Relaxed structures: amorphous SiO2/HfO2 with an oxide layer of 75% Dy and 25% Te

Each slab has the added oxide between SiO2 below and HfO2 above. Learned potentials melted, quenched and relaxed it. DFT then relaxed only its middle, for up to 12 steps.

A slab (Dy6Hf24O109Si24Te2), relaxed in r2SCAN:
165
Lattice="10.5 0 0 0 10.5 0 0 0 30" pbc="T T F"
O 3.967 4.629 5.415
O 3.258 1.998 5.651
O 1.226 3.705 5.707
O 4.621 7.228 5.748
Si 2.859 3.557 6.01
O 6.643 5.344 6.078
Si 5.016 5.669 6.162
O 6.356 9.007 6.413
O 9.648 1.973 6.479
O 9.304 4.615 6.458
O 8.404 7.239 6.516
O 3.869 9.921 6.467
O 8.76 9.915 6.64
Si 10.417 3.417 6.689
Si 4.815 8.59 6.682
Si 8.084 5.656 6.843
Si 3.644 0.997 6.897
Si 7.81 8.662 7.045
Si 8.967 0.831 7.428
O 5.014 1.647 7.486
O 2.965 3.715 7.622
O 4.716 5.544 7.74
O 2.458 1.23 8.04
O 7.546 1.38 7.986
O 0.539 3.223 8.208
O 4.599 8.04 8.212
O 2.336 6.853 8.396
O 8.011 5.58 8.472
Si 6.07 1.26 8.633
Si 2.073 2.758 8.574
Si 3.93 6.607 8.638
O 9.85 0.458 8.722
O 7.625 8.585 8.678
O 5.637 10.237 9.001
O 10.43 6.488 9.196
O 0.984 8.976 9.287
Si 1.22 7.392 9.438
Si 9.001 5.947 9.721
Si 6.452 9.068 9.788
O 5.988 2.173 9.941
Si 0.144 10.205 9.91
O 2.525 3.042 10.075
O 4.026 6.016 10.135
O 9.306 4.613 10.54
O 8.415 7.078 10.744
O 5.469 8.146 10.725
O 0.894 0.835 10.786
O 1.734 7.086 10.953
O 7.415 9.583 10.993
O 9.882 9.368 11.063
Si 3.038 6.243 11.398
Si 8.575 8.539 11.436
Si 6.039 2.613 11.488
Si 2.926 3.295 11.62
O 7.217 3.685 11.71
O 4.516 3.075 11.867
Si 8.84 3.902 11.922
O 9.722 2.529 11.979
O 2.6 4.833 12.027
Si 0.539 1.592 12.21
Si 5.273 7.795 12.338
O 6.444 1.393 12.482
O 1.928 2.407 12.527
O 3.797 7.108 12.509
O 6.343 6.813 12.96
O 8.668 8.323 13.027
O 9.084 4.814 13.207
O 5.106 9.163 13.22
O 0.212 0.627 13.443
Si 6.352 1.385 14.094
Dy 8.069 6.458 14.112
Dy 9.465 9.78 14.395
O 4.816 0.939 14.452
Si 4.386 9.864 14.477
O 7.332 0.206 14.719
O 6.727 2.823 14.736
O 2.81 9.626 14.694
Te 1.473 6.938 14.768
O 10.257 7.63 15.136
O 1.18 5.17 15.167
O 7.621 7.813 15.864
O 4.985 9.348 15.965
O 8.596 5.162 16.198
O 8.906 2.471 16.52
Hf 7.176 3.71 16.46
Te 3.861 4.176 16.495
O 2.113 7.346 16.524
Hf 6.967 9.571 16.465
Dy 0.069 3.942 16.551
O 9.07 9.921 16.575
O 5.709 5.213 16.695
O 5.061 2.725 16.845
Dy 2.652 9.552 16.818
O 2.231 3.102 16.971
O 0.932 0.485 17.411
Dy 8.932 7.023 17.535
Hf 9.405 0.972 17.739
O 7.066 0.545 17.967
O 3.481 5.339 18.102
O 3.734 0.394 18.285
O 0.209 5.431 18.284
O 7.096 8.456 18.287
Dy 5.542 6.764 18.411
O 7.037 3.184 18.466
O 0.325 8.157 18.454
O 3.561 8.174 18.491
O 0.127 2.675 18.581
Hf 2.055 1.719 18.678
Hf 1.875 6.82 18.693
Hf 5.495 1.754 18.756
O 7.624 5.865 18.87
O 3.749 2.822 18.981
O 9.16 0.088 19.573
O 1.865 0.033 19.977
Hf 0.277 4.135 19.983
Hf 3.774 9.523 20.016
Hf 7.245 9.492 19.979
O 5.52 0.152 20.079
Hf 7.126 4.384 20.094
O 5.313 5.402 20.062
Hf 0.189 9.291 20.103
Hf 3.676 4.342 20.206
O 1.954 5.396 20.173
O 5.486 8.192 20.416
O 1.83 2.869 20.471
O 5.605 2.887 20.518
O 1.945 8.026 20.458
O 8.904 8.25 20.507
O 8.952 3.632 20.552
O 0.199 1.118 22.08
O 3.704 1.119 22.084
O 7.201 1.121 22.083
O 0.202 6.368 22.08
O 3.703 6.369 22.083
O 7.197 6.369 22.085
O 0.203 3.644 22.275
O 3.705 3.646 22.276
O 7.198 3.646 22.277
O 0.201 8.896 22.275
O 3.704 8.895 22.276
O 7.2 8.897 22.274
Hf 1.954 2.53 22.563
Hf 5.451 2.528 22.567
Hf 8.95 2.53 22.564
Hf 1.952 7.781 22.561
Hf 5.452 7.779 22.565
Hf 8.951 7.781 22.564
Hf 0.203 5.115 23.663
Hf 3.704 5.115 23.666
Hf 7.201 5.114 23.668
Hf 0.203 10.368 23.664
Hf 3.704 10.365 23.667
Hf 7.202 10.366 23.667
O 1.948 1.161 24.037
O 5.455 1.159 24.043
O 8.954 1.16 24.039
O 1.949 6.409 24.033
O 5.452 6.408 24.041
O 8.953 6.407 24.034
O 1.955 3.967 24.09
O 5.45 3.965 24.098
O 8.951 3.966 24.09
O 1.954 9.22 24.088
O 5.453 9.216 24.094
O 8.951 9.217 24.09

A slab (Dy6Hf24O109Si24Te2), relaxed in r2SCAN:
165
Lattice="10.5 0 0 0 10.5 0 0 0 30" pbc="T T F"
O 2.502 4.258 5.307
O 5.231 5.897 5.529
O 10.445 3.09 5.725
Si 3.899 4.96 5.956
O 7.493 2.953 6.151
O 7.966 6.501 6.186
Si 1.437 3.488 6.32
O 4.702 3.563 6.284
Si 9.06 3.06 6.666
Si 6.396 6.218 6.673
O 0.376 6.528 6.699
O 3.147 6.063 6.929
O 2.119 2.193 6.984
Si 6.14 3.351 7.033
Si 9.309 6.097 7.069
O 9.16 4.525 7.31
O 5.918 7.503 7.529
O 6.425 4.864 7.61
Si 1.668 5.991 7.619
O 9.197 1.808 7.699
O 1.319 4.409 7.68
O 5.834 2.175 8.103
O 3.481 0.656 8.349
O 5.696 10.062 8.267
Si 2.323 1.757 8.536
O 9.209 6.753 8.517
Si 6.169 8.598 8.688
Si 5.029 0.92 8.767
O 7.749 8.847 8.88
O 0.892 1.212 9.058
O 1.892 6.64 9.099
Si 9.854 1.72 9.181
O 3.005 2.926 9.445
O 4.268 5.319 9.532
Si 8.935 7.937 9.572
O 9.852 3.194 9.917
O 5.265 8.008 9.868
O 10.313 8.766 9.967
O 8.937 0.808 10.165
O 5.316 1.172 10.336
Si 3.518 4.144 10.369
Si 4.986 6.512 10.451
O 10.47 5.598 10.621
O 6.433 5.799 10.621
Si 1.477 6.131 10.604
Te 6.251 2.724 10.933
O 8.394 7.411 11.019
O 2.305 4.845 11.128
Si 9.848 4.21 11.181
Si 0.804 8.844 11.285
O 4.612 3.509 11.445
O 1.572 7.454 11.512
O 1.872 10.047 11.452
O 8.34 4.665 11.612
Si 7.612 6.126 11.69
O 4.208 6.737 11.794
Dy 8.476 10.446 12.135
O 6.542 1.77 12.512
O 0.034 3.723 12.526
O 10.243 8.988 12.53
O 6.341 9.651 12.531
Si 2.431 0.46 12.726
O 4.048 0.571 12.709
O 1.732 1.889 12.667
Si 5.601 0.433 13.139
O 9.632 1.327 13.107
O 7.012 6.471 13.13
Si 0.317 2.374 13.404
Dy 4.983 7.329 13.678
O 9.534 6.631 13.805
Si 9.916 8.172 13.941
O 1.988 10.293 14.119
O 4.56 5.38 14.494
O 8.609 8.946 14.484
O 5.979 0.602 14.673
O 0.552 2.643 14.944
O 0.734 8.199 14.908
O 3.516 8.332 14.974
Hf 7.972 6.562 15.145
Si 2.118 9.086 15.164
O 6.406 7.792 15.483
O 7.046 4.891 15.685
Te 5.225 4.402 15.902
Hf 6.936 9.804 15.877
Si 0.411 2.97 16.574
O 9.185 6.906 16.738
O 1.87 9.379 16.726
O 9.661 3.972 16.793
O 8.311 0.131 16.935
O 1.833 3.747 16.935
O 2.086 6.648 16.988
O 5.404 9.829 17.051
O 4.843 5.656 17.216
Hf 0.473 7.745 17.262
Dy 4.25 7.889 17.273
O 0.349 1.545 17.397
Hf 2.032 5.099 18.381
Dy 9.035 5.195 18.494
Dy 1.716 0.23 18.598
O 6.002 7.455 18.733
O 10.422 9.168 18.696
Hf 8.999 0.323 18.802
O 3.525 9.186 18.92
O 3.738 4.109 19.043
O 0.489 6.667 18.972
Dy 5.232 0.101 19.145
O 0.371 4.149 19.141
O 6.966 4.52 19.053
O 7.328 9.84 19.296
O 3.292 1.34 19.434
O 3.348 6.562 19.36
O 8.485 2.11 19.498
Hf 5.248 5.596 19.451
O 0.241 0.974 20.032
O 8.648 6.929 20.125
O 5.651 1.838 20.346
Hf 7.049 8.133 20.46
Hf 10.358 8.05 20.543
Hf 3.765 2.84 20.579
Hf 0.042 2.858 20.596
Hf 7.124 3.147 20.553
Hf 3.685 8.084 20.628
O 5.416 6.833 21.031
O 1.784 8.836 20.998
O 5.271 9.389 21.03
O 1.901 3.632 21.111
O 8.923 4.037 21.124
O 5.332 4.209 21.101
O 8.941 9.306 21.104
O 0.109 2.814 22.728
O 3.606 2.814 22.729
O 7.108 2.817 22.727
O 0.11 8.065 22.73
O 3.607 8.065 22.731
O 7.111 8.066 22.73
O 0.113 0.09 22.924
O 3.612 0.09 22.925
O 7.113 0.092 22.922
O 0.115 5.342 22.925
O 3.613 5.341 22.924
O 7.114 5.343 22.922
Hf 1.863 4.226 23.214
Hf 5.363 4.228 23.212
Hf 8.863 4.228 23.212
Hf 1.862 9.477 23.216
Hf 5.362 9.478 23.214
Hf 8.862 9.478 23.215
Hf 0.113 1.563 24.312
Hf 3.613 1.564 24.313
Hf 7.114 1.564 24.311
Hf 0.115 6.813 24.315
Hf 3.615 6.811 24.315
Hf 7.114 6.813 24.314
O 1.863 0.415 24.739
O 5.364 0.416 24.737
O 8.863 0.416 24.738
O 1.859 2.856 24.687
O 5.36 2.858 24.683
O 8.86 2.858 24.684
O 1.866 5.665 24.739
O 5.365 5.666 24.738
O 8.864 5.666 24.738
O 1.86 8.106 24.69
O 5.361 8.107 24.686
O 8.863 8.107 24.688

A slab (Dy6Hf24O109Si24Te2), relaxed in r2SCAN:
165
Lattice="10.5 0 0 0 10.5 0 0 0 29" pbc="T T F"
O 4.016 4.548 5.108
O 1.372 5.433 5.227
O 9.2 5.596 5.18
O 5.059 8.904 5.189
O 6.581 5.103 5.314
O 3.246 7.139 5.287
O 7.426 7.683 5.353
O 7.062 10.428 5.426
O 5.934 2.507 5.472
O 8.515 2.015 5.575
O 2.529 9.743 5.566
O 0.161 3.307 5.748
Si 2.9 5.617 5.695
Si 5.436 4.038 5.779
Si 7.759 6.128 5.762
O 0.315 0.647 5.878
Si 0.003 4.905 5.901
Si 3.629 8.592 5.859
Si 6.535 8.962 5.855
Si 7.073 1.446 6.005
Si 9.963 1.967 6.278
Si 1.467 10.311 6.651
O 2.956 5.472 7.321
O 5.168 4.098 7.394
O 7.894 6.068 7.373
O 0.84 8.974 7.369
O 10.377 5.223 7.5
O 3.792 8.636 7.495
O 6.391 8.9 7.494
O 7.075 1.338 7.624
O 2.117 0.875 7.724
O 9.82 1.981 7.898
O 5.305 6.587 7.854
Si 4.356 5.309 8.119
O 4.625 1.343 8.203
Si 5.158 8.145 8.236
Si 9.157 5.873 8.353
O 9.491 7.436 8.656
Si 0.004 8.681 8.741
Si 3.135 1.389 8.883
Si 6.184 1.269 8.972
O 9.651 10.044 9.076
Si 9.381 1.174 9.259
O 2.901 2.845 9.585
O 4.085 5.052 9.654
O 8.705 5.088 9.677
O 7.776 1.534 9.764
O 5.18 8.344 9.815
O 1.052 8.126 9.85
O 3.152 0.22 10.042
O 5.672 0.793 10.447
O 10.107 1.672 10.582
O 1.769 5.376 10.614
Si 3.025 4.183 10.661
Si 1.576 7.015 10.918
Si 4.293 0.364 11.215
Si 8.104 5.397 11.159
O 6.61 4.766 11.286
O 3.032 7.568 11.269
Si 4.549 8.031 11.28
O 8.163 6.975 11.462
O 1.912 3.321 11.823
Dy 8.501 2.355 11.937
O 4.058 4.486 11.991
O 4.571 9.477 12.011
O 5.327 6.9 12.082
O 3.769 1.484 12.208
O 8.98 4.496 12.157
O 0.608 6.938 12.192
Si 5.431 5.287 12.337
Te 1.735 1.529 12.519
Te 8.81 8.395 12.573
Dy 0.573 4.777 12.768
O 10.313 2.352 13.248
O 7.175 8.784 13.294
O 7.391 1.844 13.697
O 5.968 5.213 13.854
O 9.394 7.379 14.073
O 2.244 1.667 14.258
O 1.597 4.872 14.61
O 9.811 9.909 14.674
Si 6.426 1.79 15.033
Dy 9.62 1.497 15.222
O 5.926 0.307 15.345
O 5.248 2.904 15.262
Dy 6.08 8.725 15.273
Si 9.605 8.457 15.358
Dy 2.295 6.723 15.491
Dy 2.736 3.279 15.647
Hf 5.737 4.915 15.852
O 4.038 8.023 15.897
O 3.885 5.206 15.958
O 7.625 2.228 16.126
O 0.439 7.902 16.102
O 8.148 8.398 16.075
O 0.766 2.387 16.251
O 6.388 6.626 16.779
O 6.196 3.978 17.712
O 2.276 6.634 17.683
O 5.871 9.008 17.848
O 9.395 1.384 17.896
O 2.261 3.782 17.865
Hf 4.029 7.943 17.922
O 9.369 3.939 17.964
O 9.432 6.661 17.984
O 2.372 9.168 17.981
O 9.465 9.158 18.017
Hf 7.762 2.668 18.131
Hf 7.719 7.779 18.063
Hf 0.529 2.698 18.189
Hf 0.621 7.841 18.291
O 4.199 0.901 19.097
O 4.34 6.289 19.064
O 7.354 1.058 19.276
Hf 2.489 5.111 19.331
O 0.897 1.081 19.353
Hf 9.394 10.469 19.415
Hf 5.839 4.978 19.461
Hf 9.399 5.29 19.479
O 7.448 6.288 19.454
Hf 5.809 10.291 19.471
Hf 2.53 10.43 19.521
O 0.741 6.332 19.671
O 7.647 3.765 19.927
O 0.614 3.86 19.925
O 4.144 8.951 19.92
O 7.667 9.055 19.864
O 4.131 3.929 19.974
O 0.614 9.104 19.955
O 2.394 4.973 21.566
O 5.896 4.974 21.566
O 9.394 4.973 21.565
O 2.393 10.225 21.578
O 5.896 10.224 21.576
O 9.392 10.225 21.581
O 2.394 2.444 21.765
O 5.891 2.445 21.766
O 9.392 2.446 21.767
O 2.394 7.699 21.77
O 5.892 7.698 21.769
O 9.394 7.698 21.771
Hf 0.644 3.559 22.047
Hf 4.143 3.558 22.049
Hf 7.642 3.56 22.048
Hf 0.644 8.812 22.062
Hf 4.144 8.811 22.06
Hf 7.643 8.812 22.061
Hf 2.393 0.976 23.16
Hf 5.893 0.973 23.159
Hf 9.392 0.977 23.161
Hf 2.393 6.22 23.152
Hf 5.892 6.221 23.152
Hf 9.393 6.219 23.152
O 0.643 4.925 23.522
O 4.144 4.924 23.523
O 7.646 4.926 23.522
O 0.644 10.179 23.537
O 4.147 10.177 23.534
O 7.641 10.178 23.537
O 0.643 2.121 23.577
O 4.141 2.119 23.58
O 7.641 2.121 23.578
O 0.643 7.365 23.581
O 4.142 7.365 23.582
O 7.641 7.365 23.581

A slab (Dy6Hf24O109Si24Te2), relaxed in r2SCAN:
165
Lattice="10.5 0 0 0 10.5 0 0 0 30" pbc="T T F"
O 4.233 2.712 5.526
O 6.726 3.791 5.456
O 1.91 1.123 5.915
O 9.252 4.657 5.952
Si 5.255 3.833 6.141
O 4.84 5.424 6.12
O 0.233 6.815 6.269
O 0.331 9.541 6.291
Si 3.357 1.663 6.442
Si 7.985 3.82 6.484
O 4.16 0.255 6.67
O 8.543 8.26 6.744
O 8.288 2.269 6.802
Si 10.364 5.351 6.907
Si 10.164 8.204 6.904
Si 1.011 0.326 7.017
O 1.026 4.237 7.05
O 6.202 9.382 7.143
O 4.175 7.852 7.276
Si 4.406 6.244 7.485
Si 4.647 9.438 7.523
O 10.489 1.35 7.722
O 2.946 2.609 7.723
O 5.408 3.419 7.737
Si 7.622 9.087 7.797
O 7.623 4.59 7.874
O 3.037 5.492 7.876
Si 8.918 1.454 8.04
Si 2.288 4.052 8.051
O 8.337 10.475 8.134
O 1.908 10.267 8.241
O 9.9 5.67 8.439
O 10.433 8.205 8.518
Si 6.268 4.406 8.727
O 5.475 5.844 8.694
O 4.267 9.809 9.064
O 7.386 8.302 9.182
O 8.599 2.178 9.438
Si 10.288 6.881 9.445
Si 2.763 10.148 9.587
O 1.988 4.078 9.655
O 6.581 3.714 10.145
O 1.084 6.465 10.272
O 2.917 0.989 10.466
O 9.169 7.122 10.598
O 2.069 9.027 10.578
Si 7.777 2.767 10.736
Si 7.776 7.968 10.69
Si 2.07 5.269 10.789
O 3.459 5.947 11.134
O 7.295 1.406 11.449
O 6.548 7.286 11.375
O 8.254 9.386 11.366
Te 0.386 9.602 11.636
Dy 4.496 7.7 11.78
O 8.498 3.63 11.921
Si 3.211 0.618 12.04
O 1.428 4.594 12.148
O 4.06 9.803 12.215
Si 7.922 0.186 12.299
O 1.575 0.405 12.534
O 3.759 1.94 12.746
O 9.411 0.479 12.947
O 0.299 8.411 13.017
O 6.676 10.265 13.205
Si 8.642 3.86 13.553
Si 1.143 4.309 13.689
O 5.448 7.769 13.742
O 10.266 3.372 13.806
O 4.821 4.146 13.855
Si 3.909 2.894 14.047
O 8.413 5.399 14.038
Si 6.226 9.087 14.207
O 2.233 3.223 14.345
Dy 0.577 1.228 14.359
O 7.798 2.848 14.481
O 0.842 5.598 14.601
Dy 9.613 7.22 14.692
O 7.659 8.583 14.838
O 2.638 0.046 14.902
Dy 5.75 5.764 15.016
O 3.578 6.268 14.952
O 4.453 1.928 15.286
O 5.372 9.921 15.344
Si 4.075 0.383 15.651
O 1.071 7.801 15.835
O 0.26 0.144 16.17
Te 2.269 6.294 16.221
Hf 7.324 2.42 16.43
O 5.946 4.071 16.565
O 5.92 7.375 16.629
O 7.822 0.445 16.677
Hf 1.957 9.521 16.681
O 8.94 7.528 16.809
Hf 7.394 8.837 16.909
O 9.177 2.688 17.063
O 3.621 0.057 17.161
O 3.165 7.805 17.175
Hf 9.73 0.738 17.922
O 6.536 2.408 18.389
O 0.954 1.896 18.471
Hf 5.164 3.984 18.529
Hf 4.858 7.341 18.479
O 1.031 9.435 18.47
O 0.768 5.772 18.585
O 6.123 8.991 18.559
O 3.687 5.535 18.669
O 6.226 5.805 18.675
Dy 10.128 7.69 18.7
O 8.706 9.534 18.651
Dy 10.285 3.743 18.802
O 3.634 2.942 19.106
O 9.088 1.67 19.561
O 8.55 4.219 19.947
O 3.356 7.712 19.895
O 3.401 0.344 20.128
Hf 2.233 1.966 20.088
Hf 2.147 5.894 20.061
O 8.543 7.366 20.089
Hf 7.376 2.293 20.205
Hf 7.286 9.122 20.176
Hf 7.365 5.768 20.28
Hf 2.19 9.367 20.271
O 1.239 3.97 20.548
O 6.031 3.971 20.591
O 0.917 7.479 20.642
O 6.568 0.471 20.664
O 6.054 7.504 20.685
O 0.882 0.408 20.761
O 2.11 2.227 22.319
O 7.36 2.229 22.318
O 2.108 5.717 22.32
O 7.359 5.719 22.32
O 2.106 9.218 22.317
O 7.356 9.223 22.315
O 4.832 2.219 22.519
O 10.081 2.221 22.513
O 4.83 5.717 22.52
O 10.08 5.72 22.516
O 4.828 9.215 22.513
O 10.079 9.221 22.507
Hf 0.694 0.471 22.799
Hf 5.941 0.467 22.8
Hf 0.696 3.97 22.803
Hf 5.947 3.969 22.807
Hf 0.693 7.47 22.799
Hf 5.942 7.467 22.803
Hf 3.358 2.217 23.906
Hf 8.608 2.219 23.903
Hf 3.356 5.714 23.908
Hf 8.608 5.72 23.905
Hf 3.355 9.213 23.904
Hf 8.607 9.219 23.899
O 2.06 0.471 24.273
O 4.5 0.462 24.326
O 7.311 0.473 24.272
O 9.752 0.467 24.324
O 2.063 3.969 24.281
O 4.506 3.965 24.332
O 7.314 3.972 24.282
O 9.755 3.968 24.326
O 2.059 7.466 24.276
O 4.501 7.467 24.331
O 7.312 7.474 24.274
O 9.752 7.473 24.325

A slab (Dy6Hf24O109Si24Te2), relaxed in r2SCAN:
165
Lattice="10.5 0 0 0 10.5 0 0 0 30" pbc="T T F"
O 2.177 1.953 5.245
O 4.917 3.121 5.507
O 10.025 1.533 5.663
O 7.594 2.522 5.759
O 1.139 9.95 5.764
O 7.888 10.375 5.892
Si 1.027 1.058 6.023
Si 3.613 2.255 6.018
O 4.228 0.771 6.191
Si 8.544 1.323 6.307
Si 6.32 3.353 6.344
O 7.317 7.693 6.289
O 6.665 4.953 6.351
O 0.892 7.412 6.503
O 9.104 5.886 6.624
O 3.289 8.769 6.643
O 0.946 4.78 6.845
Si 1.653 8.799 6.812
Si 7.544 6.204 6.931
Si 7.343 9.203 6.892
Si 0.102 6.146 7.153
Si 4.272 9.977 7.161
O 3.107 3.1 7.318
O 5.803 9.532 7.283
O 1.308 1.248 7.628
O 6.145 2.661 7.822
Si 2.081 4.221 7.853
O 8.712 1.345 7.952
O 3.034 5.487 8.208
O 8.376 9.32 8.172
O 1.35 9.315 8.353
O 3.615 0.023 8.546
O 7.179 6.339 8.51
Si 2.012 0.276 8.74
O 10.498 6.438 8.733
Si 8.544 0.18 9.076
Si 5.8 3.276 9.375
O 1.725 3.656 9.36
O 4.556 7.119 9.443
Si 3.238 6.207 9.64
Si 6.061 6.501 9.623
O 4.289 2.821 9.697
O 5.775 4.893 9.716
O 7.112 10.442 9.929
O 1.767 0.711 10.212
Si 0.386 6.84 10.242
O 2.007 7.1 10.194
O 9.609 0.182 10.302
Si 2.998 3.466 10.431
O 6.851 2.776 10.523
O 6.77 7.691 10.476
O 3.364 5.066 10.826
O 10.247 8.192 10.822
Si 6.814 9.23 10.978
O 10.399 5.644 11.194
Si 9.701 9.529 11.518
Dy 0.818 1.687 11.846
O 2.627 2.807 11.789
Si 6.892 3.472 12.03
O 7.976 4.704 12.044
O 8.147 9.205 11.996
O 5.612 9.526 12.021
O 4.843 6.98 12.242
O 5.448 4.062 12.425
Si 9.595 4.833 12.364
O 10.114 3.342 12.512
Te 3.675 8.396 12.468
O 0.097 10.12 12.693
O 7.255 2.313 13.102
Hf 4.073 5.24 13.137
O 2.541 7.048 13.265
O 9.803 5.685 13.759
O 1.453 1.646 13.967
O 2.58 4.281 14.027
Dy 6.73 9.361 14.039
O 8.375 0.247 14.223
O 4.413 8.857 14.281
Si 7.529 1.622 14.546
Si 2.061 2.942 14.728
Dy 0.766 7.222 14.688
O 5.092 5.691 14.797
Dy 10.444 0.417 15.067
O 6.177 0.804 15.16
O 1.86 9.307 15.197
O 5.796 3.248 15.43
O 8.621 2.36 15.458
O 9.838 8.768 15.472
Dy 9.332 4.406 15.628
O 3.156 2.349 15.807
O 0.86 3.366 15.786
Si 5.782 4.783 15.93
O 6.917 8.343 15.861
Te 3.449 8.784 15.998
O 2.885 7.009 16.153
O 7.301 5.128 16.421
O 0.068 6.158 16.359
Hf 5.131 1.82 16.679
Hf 8.509 8.542 16.858
O 0.482 1.047 17.237
O 4.935 4.722 17.376
Hf 1.779 2.621 17.54
O 6.643 2.333 17.924
O 5.371 0.019 18.015
O 9.414 4.283 17.975
O 3.546 1.841 18.086
O 1.907 4.61 18.105
Hf 3.484 6 18.074
O 4.857 7.448 18.08
O 8.637 10.13 18.094
O 8.933 7.152 18.243
Hf 0.19 5.759 18.287
Dy 7.344 4.32 18.562
O 1.788 7.234 18.611
Hf 10.443 0.581 19.163
Hf 7.053 0.692 19.192
O 1.86 10.119 19.173
Hf 3.806 0.349 19.402
O 8.787 1.844 19.545
O 1.294 2.179 19.472
Hf 5.371 7.668 19.947
O 6.981 8.974 19.932
O 5.338 1.521 20.018
O 3.831 6.047 20.095
O 7.022 6.217 20.138
Hf 8.693 7.846 20.103
O 10.276 9.097 20.122
O 10.331 6.298 20.248
Hf 1.736 8.359 20.187
O 3.771 8.902 20.27
O 7 3.622 20.952
O 3.491 3.571 21.155
O 10.465 3.65 21.163
O 3.288 1.027 21.322
O 7.242 0.971 21.349
O 10.495 1.058 21.347
Hf 1.696 2.618 21.508
Hf 8.78 2.553 21.542
Hf 5.215 2.663 21.624
O 5.236 7.049 21.944
O 8.748 7.046 21.948
O 1.734 7.05 21.949
Hf 0.006 5.513 22.148
Hf 3.506 5.516 22.146
Hf 7.011 5.514 22.146
O 1.755 4.527 22.645
O 5.256 4.53 22.643
O 1.739 9.621 22.626
O 5.244 9.622 22.614
O 8.739 9.617 22.629
O 8.755 4.523 22.653
Hf 3.486 0.222 23.163
Hf 6.987 0.221 23.174
Hf 10.485 0.219 23.173
O 1.745 1.557 23.328
O 5.243 1.557 23.33
O 8.746 1.553 23.346
Hf 5.243 7.958 23.749
Hf 8.745 7.949 23.756
Hf 1.742 7.953 23.755
O 3.495 6.702 23.887
O 6.996 6.704 23.884
O 10.496 6.698 23.893
O 3.498 9.144 24.466
O 6.985 9.142 24.475
O 10.491 9.139 24.474
